Relaxed surfaces of Sc3Al5O12 (Ia-3d)

Miller indices refer to the conventional cell with roughly a = 11.7 Å. A slab's termination, or an adsorbate's site, needn't be the most stable one. Unless it was free, the lattice is the bulk crystal's, which may come from another functional.

A (210) slab (80 Al, 192 O and 48 Sc atoms), relaxed in r2SCAN with the first 128 atoms held:
320
Lattice="11.6707 0 0 0 26.0964 0 0 0 25.3715" pbc="T T F"
Al 0 7.829 10.729
Sc 5.835 7.829 10.729
Sc 0 20.877 10.729
Al 5.835 20.877 10.729
O 8.115 7.417 10.879
O 9.391 20.466 10.879
O 5.197 5.721 10.969
O 6.993 9.704 10.953
O 0.638 18.769 10.969
O 10.513 22.753 10.953
O 11.352 3.931 11.328
O 0.638 6.291 11.254
O 6.154 16.979 11.328
O 5.197 19.34 11.254
O 11.352 1.288 11.434
Sc 1.459 2.61 11.381
Al 4.377 2.61 11.381
Sc 7.294 2.61 11.381
Al 10.212 2.61 11.381
Sc 2.918 5.872 11.381
Al 8.753 5.872 11.381
Al 2.918 9.134 11.381
Al 8.753 9.134 11.381
Sc 2.918 12.396 11.381
Al 8.753 12.396 11.381
O 6.154 14.337 11.434
Al 1.459 15.658 11.381
Sc 4.377 15.658 11.381
Al 7.294 15.658 11.381
Sc 10.212 15.658 11.381
Sc 2.918 18.92 11.381
Al 8.753 18.92 11.381
Al 2.918 22.182 11.381
Al 8.753 22.182 11.381
Sc 2.918 25.444 11.381
Al 8.753 25.444 11.381
O 5.197 11.976 11.507
O 0.638 25.024 11.507
O 10.513 8.563 11.809
O 0.638 12.546 11.793
O 6.993 21.611 11.809
O 5.197 25.595 11.793
O 9.391 10.85 11.883
O 8.115 23.898 11.883
Sc 0 10.439 12.033
Al 5.835 10.439 12.033
Al 0 23.487 12.033
Sc 5.835 23.487 12.033
O 3.236 1.521 12.131
O 7.595 4.791 12.115
O 4.677 9.133 12.095
O 2.599 14.569 12.131
O 9.911 17.839 12.115
O 1.158 22.182 12.095
O 5.517 3.36 12.47
O 2.279 10.565 12.453
O 0.319 16.408 12.47
O 3.556 23.613 12.453
O 9.072 2.663 12.702
O 1.76 4.506 12.685
Al 0 5.219 12.686
Al 5.835 5.219 12.686
O 9.911 5.933 12.686
O 2.599 7.776 12.669
O 8.434 15.711 12.702
O 4.076 17.554 12.685
Al 0 18.268 12.686
Al 5.835 18.268 12.686
O 7.595 18.981 12.686
O 3.236 20.824 12.669
O 6.154 7.079 12.902
O 8.115 12.922 12.919
O 11.352 20.127 12.902
O 9.391 25.97 12.919
O 8.434 8.918 13.24
O 9.072 21.966 13.24
Sc 0 0 13.338
Al 5.835 0 13.338
O 6.993 1.305 13.277
O 4.076 5.648 13.256
Al 0 13.048 13.338
Sc 5.835 13.048 13.338
O 10.513 14.353 13.277
O 1.76 18.696 13.256
O 3.556 12.637 13.489
O 2.279 25.685 13.489
O 1.158 1.875 13.562
O 6.474 10.94 13.579
O 4.677 14.924 13.562
O 11.032 23.989 13.579
O 0.319 9.15 13.937
O 11.032 11.511 13.864
O 5.517 22.198 13.937
O 6.474 24.559 13.864
Al 2.918 1.305 13.991
Al 8.753 1.305 13.991
Al 2.918 4.567 13.991
Sc 8.753 4.567 13.991
O 0.319 6.508 14.044
Al 1.459 7.829 13.991
Sc 4.377 7.829 13.991
Al 7.294 7.829 13.991
Sc 10.212 7.829 13.991
Al 2.918 11.091 13.991
Sc 8.753 11.091 13.991
Al 2.918 14.353 13.991
Al 8.753 14.353 13.991
Al 2.918 17.615 13.991
Sc 8.753 17.615 13.991
O 5.517 19.556 14.044
Sc 1.459 20.877 13.991
Al 4.377 20.877 13.991
Sc 7.294 20.877 13.991
Al 10.212 20.877 13.991
Al 2.918 24.139 13.991
Sc 8.753 24.139 13.991
O 11.032 4.147 14.117
O 6.474 17.195 14.117
O 4.677 0.734 14.419
O 6.474 4.718 14.402
O 1.158 13.782 14.419
O 11.032 17.766 14.402
O 3.556 3.021 14.492
O 2.279 16.069 14.492
Al 0 2.61 14.643
Sc 5.835 2.61 14.643
Sc 0 15.658 14.643
Al 5.835 15.658 14.643
O 11.591 10.108 7.628
O 9.486 15.262 7.721
O 3.645 20.913 7.653
O 8.037 2.452 7.757
O 3.086 11.967 7.772
O 5.907 22.816 7.771
O 2.753 24.706 7.841
O 3.593 1.828 8.016
O 2.866 9.262 8.044
O 8.885 11.502 8.048
O 7.189 16.996 8.035
Al 5.255 21.25 8.003
O 10.422 4.03 8.079
O 8.603 24.606 8.071
Al 11.498 2.722 8.199
Sc 11.533 15.159 8.233
O 2.242 15.302 8.163
Al 6.188 15.599 8.22
Sc 6.011 2.386 8.285
O 6.505 0.456 8.415
O 4.661 4.228 8.382
O 11.061 13.341 8.397
O 1.637 18.327 8.362
Al 2.923 0.308 8.567
O 10.914 1.207 8.611
O 1.329 3.433 8.645
Al 10.236 10.476 8.615
Sc 1.487 10.799 8.556
Sc 8.88 13.406 8.626
Al 2.897 13.531 8.613
O 6.748 14.077 8.552
Al 2.741 19.788 8.65
Sc 8.579 0.642 8.683
Al 3.123 3.408 8.697
Al 4.214 10.45 8.68
Al 8.897 16.645 8.659
Al 7.326 23.572 8.652
Al 1.452 23.724 8.708
O 0.217 24.923 8.719
O 1.771 6.266 8.842
O 6.779 6.56 8.819
O 5.526 11.691 8.771
Al 2.978 16.865 8.823
O 0.307 22.396 8.801
Al 8.744 3.741 8.872
O 4.787 16.339 8.892
O 10.857 19.887 8.896
Sc 8.701 7.25 8.974
Al 2.433 7.887 9.006
O 5.553 9.18 8.98
Sc 7.129 10.541 9.035
O 10.647 17.116 8.973
O 6.296 20.311 9.02
Sc 8.938 20.287 8.975
Sc 10.317 23.714 9.021
Sc 4.328 23.832 8.966
O 3.917 18.561 9.147
Al 5.827 5.201 9.345
Sc 0.016 5.442 9.32
O 10.807 7.221 9.287
Al 0.092 18.415 9.262
O 9.031 9.271 9.365
O 8.422 22.297 9.357
O 6.964 3.837 9.534
Sc 5.931 18.137 9.526
O 1.666 12.834 9.64
O 4.163 25.718 9.632
O 8.176 18.567 9.734
O 9.182 5.293 9.779
O 1.78 0.692 9.911
O 4.116 13.855 9.904
O 6.231 24.236 9.888
Al 11.647 0.101 9.982
O 11.275 11.1 9.99
Al 5.812 13.006 10.002
Al 5.909 0.017 10.11
O 9.054 2.5 10.122
O 7.566 12.333 10.135
Al 11.608 12.94 10.132
O 2.598 23.514 10.081
O 9.938 25.441 10.144
O 3.224 10.614 10.193
O 8.511 15.846 10.163
O 2.308 20.61 10.187
O 5.512 1.847 10.324
O 3.573 7.608 10.336
O 0.232 15.029 10.276
O 1.334 8.858 10.35
O 3.143 3.606 10.531
O 4.666 22.153 10.511
O 9.877 13.516 10.633
O 2.636 16.754 10.591
O 7.602 0.449 10.698
O 10.53 1.303 14.733
O 4.047 9.939 14.67
O 7.003 14.391 14.687
O 9.003 19.825 14.715
O 1.763 23.037 14.66
O 8.509 6.776 14.781
O 9.392 15.897 15.019
O 11.369 21.636 15.019
O 8.1 2.779 15.111
O 6.123 8.523 15.064
O 9.143 12.928 15.13
O 2.6 7.818 15.237
O 1.746 11.145 15.247
O 3.231 21.001 15.25
O 4.102 24.211 15.204
Al 5.793 10.497 15.271
Al 0.053 23.466 15.271
O 8.434 26.036 15.278
Al 11.662 10.557 15.431
O 5.388 12.294 15.368
O 7.575 22.869 15.423
Al 5.782 23.449 15.39
O 9.949 9.772 15.488
O 0.357 25.327 15.478
O 3.452 18.217 15.561
O 2.397 4.967 15.675
O 7.509 10.821 15.733
O 9.98 23.832 15.743
O 3.327 14.116 15.832
O 1.164 19.623 15.782
O 2.513 1.073 15.855
Sc 11.552 5.283 15.943
O 4.646 6.461 15.895
Sc 5.72 18.184 15.92
Al 5.935 5.304 16
Al 11.632 18.324 15.991
O 5.113 16.312 16.144
O 7.002 20.153 16.316
O 0.531 3.104 16.363
O 5.173 3.729 16.387
O 9.655 4.569 16.393
O 11.323 14.46 16.417
O 0.922 16.937 16.437
O 8.182 17.823 16.397
Sc 3.059 3.016 16.509
Al 2.915 6.688 16.54
O 10.438 7.103 16.459
Sc 1.449 13.016 16.487
Sc 2.973 15.997 16.52
Al 2.904 19.74 16.488
Sc 10.147 25.769 16.474
Sc 4.379 25.926 16.46
O 6.279 1.151 16.63
Al 8.583 7.046 16.609
O 11.431 11.973 16.587
Sc 7.291 13 16.627
Al 8.818 19.676 16.559
O 5.99 24.762 16.64
Sc 3.057 9.945 16.703
Al 4.417 12.922 16.726
Al 9.987 13.09 16.701
Sc 2.714 22.809 16.703
Al 7.342 25.8 16.67
Al 1.511 25.91 16.691
Al 8.587 3.192 16.824
O 0.787 9.425 16.838
Al 8.741 10.215 16.803
Al 9.059 16.141 16.807
O 5.026 22.379 16.774
Al 8.75 23.06 16.77
O 5.143 9.976 16.947
O 10.556 19.336 16.918
O 7.051 6.229 16.967
O 0.641 23.021 16.954
Al 0.19 7.896 17.089
Sc 5.618 8.111 17.108
Al 5.624 20.846 17.07
Sc 0.106 21.065 17.061
O 1.155 6.474 17.222
O 8.685 14.447 17.199
O 9.25 21.46 17.246
O 8.177 8.597 17.327
O 3.074 11.905 17.299
O 4.59 19.515 17.287
O 2.786 24.907 17.301
O 9.618 1.831 17.369
Al 11.281 2.068 17.399
Al 0.193 15.724 17.545
O 8.572 24.793 17.528
Al 5.791 2.553 17.609
O 3.615 7.952 17.631
O 8.96 11.802 17.56
O 2.164 21.006 17.595
O 0.26 0.541 17.699
O 5.733 13.48 17.659
O 1.785 15.004 17.838
O 10.396 16.572 17.849
O 4.111 2.037 17.888
O 7.293 3.296 17.97

A (310) slab (60 Al, 144 O and 36 Sc atoms), relaxed in r2SCAN with the first 86 atoms held:
240
Lattice="11.6707 0 0 -5.8353 18.453 0 0 0 25.9718" pbc="T T F"
O 3.556 3.414 11.077
Al -4.377 13.84 11.141
Sc -1.459 13.84 11.141
Al 1.459 13.84 11.141
Sc 4.377 13.84 11.141
O 9.391 5.813 11.204
O 6.993 7.281 11.357
O 0.319 12.539 11.38
Sc 0 5.997 11.602
Al 5.835 5.997 11.602
O 1.158 7.886 11.558
Sc -2.918 10.61 11.602
Al 2.918 10.61 11.602
O 4.076 16.103 11.559
O 3.236 0.683 11.685
O 2.279 5.611 11.809
O -0.638 10.213 11.786
O 11.352 0.026 12.014
O 6.474 10.818 11.988
O -3.236 12.868 12.037
O 1.76 17.314 11.963
O 9.072 1.895 12.089
O -0.638 3.945 12.138
Al 2.918 7.381 12.063
Al 8.753 7.381 12.063
O 6.154 14.736 12.112
Al 0 16.608 12.063
Al 5.835 16.608 12.063
O -1.76 15.901 12.164
O 6.474 4.549 12.34
O 3.556 9.151 12.317
O 2.599 14.079 12.441
Al 2.918 4.152 12.525
Sc 8.753 4.152 12.525
Al 0 8.765 12.525
Sc 5.835 8.765 12.525
O 4.677 6.877 12.568
O -4.076 17.113 12.568
O 5.517 2.223 12.746
O -1.158 7.482 12.77
O 8.115 8.95 12.922
Sc 1.459 0.923 12.986
Al 4.377 0.923 12.986
Sc 7.294 0.923 12.986
Al 10.212 0.923 12.986
O 2.279 11.349 13.05
O 4.677 12.817 13.202
O -0.319 18.075 13.225
O 1.76 3.186 13.404
Sc 0 11.533 13.447
Al 5.835 11.533 13.447
O -1.158 13.421 13.404
Al -2.918 16.146 13.447
Sc 2.918 16.146 13.447
O 8.434 6.219 13.531
O 0.638 15.749 13.632
O -2.279 11.147 13.655
O 4.076 4.397 13.808
O 5.197 16.354 13.833
Al 0 3.691 13.909
Al 5.835 3.691 13.909
O 0.319 5.562 13.859
O 2.599 7.43 13.934
Al -2.918 12.917 13.909
Al 2.918 12.917 13.909
O 3.236 18.404 13.883
O -0.319 1.819 13.958
O 7.595 2.984 14.009
O 0.638 9.48 13.984
O 5.197 10.085 14.185
O -3.556 14.687 14.163
O 3.236 1.162 14.286
O 9.911 4.195 14.413
Al -2.918 9.688 14.37
Sc 2.918 9.688 14.37
O 6.993 12.413 14.413
Al 0 14.301 14.37
Sc 5.835 14.301 14.37
O 6.154 7.759 14.592
O 1.158 13.018 14.615
Sc -1.459 6.459 14.831
Al 1.459 6.459 14.831
Sc 4.377 6.459 14.831
Al 7.294 6.459 14.831
O 3.556 14.486 14.767
O -2.279 16.884 14.895
O 0.266 2.492 6.963
Al 1.907 2.235 7.401
O 3.614 13.154 7.561
O 1.228 14.775 7.711
Sc 10.259 2.876 7.788
O 4.633 4.692 7.886
O -3.635 12.595 7.933
O -4.622 15.074 7.871
Al 0.15 13.473 7.966
Al 3.359 0.271 8.125
O 8.737 1.662 8.14
O -2.759 9.391 8.142
Sc 5.656 13.146 8.091
Sc 2.968 18.143 8.149
O 1.697 6.105 8.199
O -1.333 14.323 8.214
O 5.065 17.643 8.198
O -1.508 4.829 8.317
O 5.569 7.484 8.346
O 0.809 18.062 8.279
O 5.825 3.876 8.411
O 3.065 9.372 8.405
Al -3.13 14.247 8.36
O 5.167 11.297 8.506
Al 2.931 14.58 8.466
O -1.971 17.071 8.515
Al 0.065 5.685 8.617
Al 5.942 5.759 8.587
O 0.75 12.047 8.6
Al -2.989 11.124 8.681
Al 5.89 16.13 8.696
Sc 3.086 11.46 8.752
Sc -0.013 16.256 8.799
O 2.322 3.088 8.862
O 7.661 6.194 8.864
O 4.698 14.874 9.012
O -0.156 9.623 9.088
O 2.502 16.304 9.139
Al 4.313 8.385 9.162
Al -1.533 8.612 9.17
O 4.396 1.347 9.284
O -0.542 7.147 9.32
O 2.034 0.349 9.375
Sc 7.245 8.393 9.426
Sc 1.487 8.465 9.414
Sc 2.9 5.126 9.491
Al 5.867 0.452 9.615
Al 8.882 5.205 9.597
O 10.629 2.277 9.719
O 7.5 10.565 9.838
Sc -0.025 0.304 9.899
O -1.77 11.715 9.914
O 2.642 13.615 9.925
O 0.544 4.738 10.03
O 9.284 0.121 10.096
O 3.231 7.364 10.138
Al 0.034 11.105 10.115
O -3.135 14.674 10.138
Al 2.814 1.921 10.249
Al 8.722 1.909 10.171
O 5.146 5.355 10.194
Al 5.788 11.049 10.24
O 6.135 12.97 10.185
O 8.257 3.678 10.269
O 5.441 9.19 10.285
O -5.173 16.773 10.264
O 1.763 10.424 10.353
O 6.914 1.511 10.528
O -0.526 17.497 10.544
Sc 5.713 3.328 10.587
O -2.596 8.523 10.585
Sc -2.864 17.184 10.598
Al 0.048 3.221 10.721
Al 2.91 17.019 10.676
O 4.078 11.614 10.771
O 0.272 15.103 10.768
O 1.146 1.941 11.091
O 6.09 5.182 15.12
Sc -0.018 17.109 15.135
O -4.641 18.281 15.07
O 6.99 0.582 15.241
Sc 2.993 3.085 15.21
O -1.785 8.663 15.207
Al 8.736 3.291 15.289
Al 5.768 17.093 15.313
O 3.203 11.744 15.422
O 5.195 2.793 15.514
O 7.587 9.904 15.599
O 0.908 3.362 15.722
O 2.672 5.629 15.741
O 0.271 7.331 15.747
Al -0.062 9.212 15.717
O -0.411 11.075 15.675
Al 8.784 0.094 15.788
Al 5.866 9.258 15.845
O -0.437 15.122 15.846
O 2.225 16.728 15.776
O -2.562 12.948 15.859
Al -2.957 18.34 15.895
Sc 0.062 1.404 16.097
O 9.392 1.891 16.094
O 8.435 6.625 16.123
O 4.088 8.619 16.059
O 1.651 9.638 16.138
O 6.193 15.557 16.06
O 4.699 18.138 16.137
Al 5.85 1.374 16.361
Al 3.208 14.507 16.496
Sc -3.083 15.003 16.548
Sc 1.345 11.817 16.585
Sc 7.414 11.806 16.637
O -1.026 18.409 16.601
O 2.28 1.478 16.722
O 7.955 3.979 16.664
O -1.126 5.361 16.849
O 5.673 10.859 16.821
Al -1.504 11.867 16.836
Al 4.157 11.613 16.926
O 4.532 13.359 17.041
Sc 5.847 4.173 17.089
O 1.774 13.863 17.135
Sc -2.749 8.705 17.223
Al 2.799 8.972 17.282
O -3.129 17.045 17.282
O 3.329 3.83 17.399
O 6.61 8.387 17.413
Al 1.718 3.069 17.496
Al 2.777 5.659 17.53
O 4.618 6.052 17.474
O -0.655 8.957 17.462
Al 0.096 14.509 17.491
Al 5.59 14.689 17.48
Al 8.795 5.522 17.649
O -2.745 10.875 17.575
O 7.147 13.864 17.618
Al 2.345 16.805 17.608
O 8.353 0.107 17.683
O -0.264 12.728 17.669
O 3.893 15.7 17.683
O 6.408 2.258 17.791
Sc -0.144 7.11 17.803
Sc 8.448 2.285 17.928
Al 6.056 6.893 17.929
O 2.177 7.397 17.941
O 3.032 10.69 17.902
O 0.089 2.432 17.953
Al -0.548 4.099 17.954
O -1.623 15.056 18.053
O 0.72 16.218 18.109
Sc -1.371 16.948 18.134
O 1.131 4.821 18.19
O 7.035 5.552 18.308
O -2.159 7.073 18.401
O 9.505 3.912 18.665

A (310) slab (60 Al, 144 O and 36 Sc atoms), relaxed in r2SCAN with the first 101 atoms held:
240
Lattice="11.6707 0 0 -5.8353 18.453 0 0 0 27.2085" pbc="T T F"
O 5.197 1.591 11.443
O -1.76 8.088 11.418
O 3.236 3.641 11.493
Al 0 7.381 11.518
Al 5.835 7.381 11.518
O 6.154 9.252 11.469
O -3.236 11.121 11.544
Al -2.918 16.608 11.518
Al 2.918 16.608 11.518
O 5.517 5.51 11.568
O 1.76 6.675 11.619
O 6.474 13.171 11.594
O -0.638 13.776 11.795
O 2.279 18.378 11.772
O 9.072 4.853 11.896
O 4.076 7.886 12.023
Sc -2.918 13.378 11.98
Al 2.918 13.378 11.98
O 1.158 16.103 12.023
Sc 0 17.992 11.98
Al 5.835 17.992 11.98
O 0.319 11.45 12.202
O -4.677 16.708 12.225
Sc -1.459 10.149 12.441
Al 1.459 10.149 12.441
Sc 4.377 10.149 12.441
Al 7.294 10.149 12.441
O -2.279 18.176 12.377
O 9.391 2.122 12.505
O 6.993 3.59 12.657
O 0.319 8.849 12.681
Sc 0 2.307 12.902
Al 5.835 2.307 12.902
O 1.158 4.195 12.859
Al 2.918 6.92 12.902
Sc 8.753 6.92 12.902
O 4.076 12.412 12.859
O -2.599 15.446 12.986
O 2.279 1.92 13.11
O -0.638 6.522 13.087
O 6.474 7.127 13.289
O 8.434 9.177 13.338
O 1.76 13.624 13.263
O 5.517 14.788 13.315
O 11.032 0.254 13.439
Al 2.918 3.691 13.364
Al 8.753 3.691 13.364
O 6.154 11.046 13.413
Al 0 12.917 13.364
Al 5.835 12.917 13.364
O 3.236 16.657 13.39
O -1.76 12.211 13.464
O 6.474 0.859 13.641
O 3.556 5.461 13.618
O 2.599 10.389 13.742
Al 2.918 0.461 13.825
Sc 8.753 0.461 13.825
Al 0 5.075 13.825
Sc 5.835 5.075 13.825
O 4.677 3.186 13.869
O -4.076 13.422 13.868
O -0.319 16.986 14.047
O -1.158 3.791 14.07
O 8.115 5.259 14.223
Sc -4.377 15.685 14.286
Al -1.459 15.685 14.286
Sc 1.459 15.685 14.286
Al 4.377 15.685 14.286
O 2.279 7.658 14.35
O 4.677 9.126 14.503
O -0.319 14.385 14.526
Sc 0 7.843 14.748
Al 5.835 7.843 14.748
O -1.158 9.731 14.704
Al -2.918 12.456 14.748
Sc 2.918 12.456 14.748
O -4.076 17.948 14.705
O 8.434 2.529 14.831
O 0.638 12.058 14.932
O -2.279 7.456 14.955
O 4.076 0.706 15.108
O 5.197 12.663 15.134
Al 0 0 15.209
Al 5.835 0 15.209
O 0.319 1.871 15.16
O 2.599 3.74 15.235
Al -2.918 9.226 15.209
Al 2.918 9.226 15.209
O 3.236 14.713 15.183
O 0.638 5.79 15.284
O 5.517 16.582 15.258
O 1.76 17.747 15.31
O 5.197 6.395 15.486
O 8.115 10.997 15.463
O -2.599 15.924 15.587
O 9.911 0.505 15.713
Sc 2.918 5.997 15.67
Al 8.753 5.997 15.67
O 6.993 8.722 15.714
Al 0 10.61 15.67
Sc 5.835 10.61 15.67
O -3.122 17.661 7.488
O 0.096 16.745 7.868
O 8.449 0.329 7.953
O -2.064 14.638 8.019
O 0.239 0.572 8.572
Sc 8.743 2.319 8.554
Al -0.667 15.39 8.614
Al 1.427 17.646 8.635
Al -4.392 17.68 8.644
Sc -1.685 18.047 8.68
O 3.582 9.407 8.85
O 1.258 11.057 8.992
O 6.01 16.488 9.036
Sc 4.472 17.825 9.021
O 4.129 1.497 9.114
O 7.452 12.375 9.087
Al -3.091 13.871 9.141
O 9.013 4.206 9.222
Sc 5.549 9.34 9.335
O 8.015 9.507 9.316
Al 0.3 9.687 9.355
O 4.974 13.956 9.374
Sc 3.069 14.45 9.416
O 2.633 16.516 9.428
O 0.565 14.404 9.504
O 6.202 0.068 9.722
O 1.692 2.761 9.681
O 5.629 3.738 9.689
O 3.108 5.626 9.702
Al 2.993 10.897 9.699
O 9.955 1.359 9.821
Al 0.17 1.895 9.844
Al 5.704 1.901 9.816
O 5.194 7.554 9.764
Al -2.9 11.133 9.776
O 0.824 8.209 9.885
O -1.155 10.42 9.921
O -1.967 12.722 9.935
O 4.829 11.229 10.045
Al 5.906 12.601 9.999
O 7.538 2.255 10.111
Sc 3.009 7.607 10.082
O -3.274 17.798 10.068
Al 8.598 8.178 10.276
Sc 0.07 12.392 10.261
O -0.334 5.896 10.399
O 2.461 12.703 10.38
O -1.154 16.25 10.407
Al 10.164 4.646 10.522
Al 4.334 4.652 10.492
O -3.595 14.904 10.525
Sc 1.427 4.623 10.724
O -0.416 3.321 10.837
Sc 7.238 4.569 10.768
O 7.601 6.912 10.85
Sc 2.871 1.603 10.899
Sc 5.939 15.288 10.978
O 4.599 17.197 11.031
Al 8.726 1.402 11.113
Al 0.05 15.17 11.089
O 2.65 10.056 11.194
O 0.649 0.971 11.277
O 3.486 14.894 11.298
O 6.14 4.093 15.828
O 1.164 9.354 15.841
O 3.57 10.884 15.991
Al 7.286 2.801 16.141
Sc 10.206 2.817 16.107
Sc 4.41 2.942 16.056
O 6.976 14.707 16.144
Al 1.471 2.771 16.158
O -2.395 13.2 16.231
O 6.067 1.561 16.385
O 9.932 4.986 16.441
O 3.319 7.969 16.515
Sc -0.1 13.362 16.614
Al 5.862 13.414 16.597
Sc -2.792 18.159 16.637
O 1.192 15.241 16.7
O -0.635 17.589 16.734
Al 2.931 17.987 16.697
O -0.436 7.401 16.826
O 7.577 6.198 16.895
Al -0.033 5.598 17.024
O -2.494 9.235 17.045
Al 2.972 14.718 17.001
Al -2.912 14.769 16.954
O -5.129 18.243 16.982
O 2.75 1.962 17.111
O 0.269 3.594 17.099
O -0.715 11.462 17.064
O 2.352 12.922 17.084
Al 5.836 5.645 17.211
O 8.499 3.057 17.343
O 4.098 4.889 17.296
O 6.756 12.082 17.259
O 3.6 16.491 17.277
O 1.687 5.996 17.405
Sc 5.66 16.153 17.402
Sc -2.833 11.189 17.487
O 4.713 14.363 17.466
O 5.478 9.659 17.565
O -1.196 14.814 17.652
Al -0.055 16.154 17.662
Al 3.24 11.364 17.751
Sc 7.303 8.238 17.894
O 8.099 0.475 17.966
Sc 1.463 8.245 18.023
O 5.604 7.225 18.122
Al -1.413 8.172 18.114
Al 4.162 8.352 18.054
O 2.836 9.745 18.339
O -3.865 15.413 18.335
O 10.513 1.552 18.378
Sc 6.14 0.378 18.509
Sc 8.944 5.175 18.51
Al 6.029 11.047 18.541
Al 0.24 0.522 18.579
Al 2.908 5.544 18.57
O -2.669 17.989 18.606
O 6.514 4.642 18.672
O -0.662 5.341 18.726
Al 8.774 2.019 18.805
O 8.912 7.253 18.807
O 4.55 11.871 18.786
Al 2.789 2.442 18.907
O 7.621 10.352 18.904
O -0.1 8.85 18.965
O 4.556 2.256 19.084
O 3.133 7.215 19.086
O 0.395 17.031 19.067
Sc -0.171 3.481 19.198
Al -3.827 16.892 19.155
Al 5.992 3.186 19.336
O 2.313 4.079 19.337
O 6.182 17.343 19.317
O 1.253 1.709 19.381
O 7.137 1.963 19.65
O 9.507 3.484 19.657
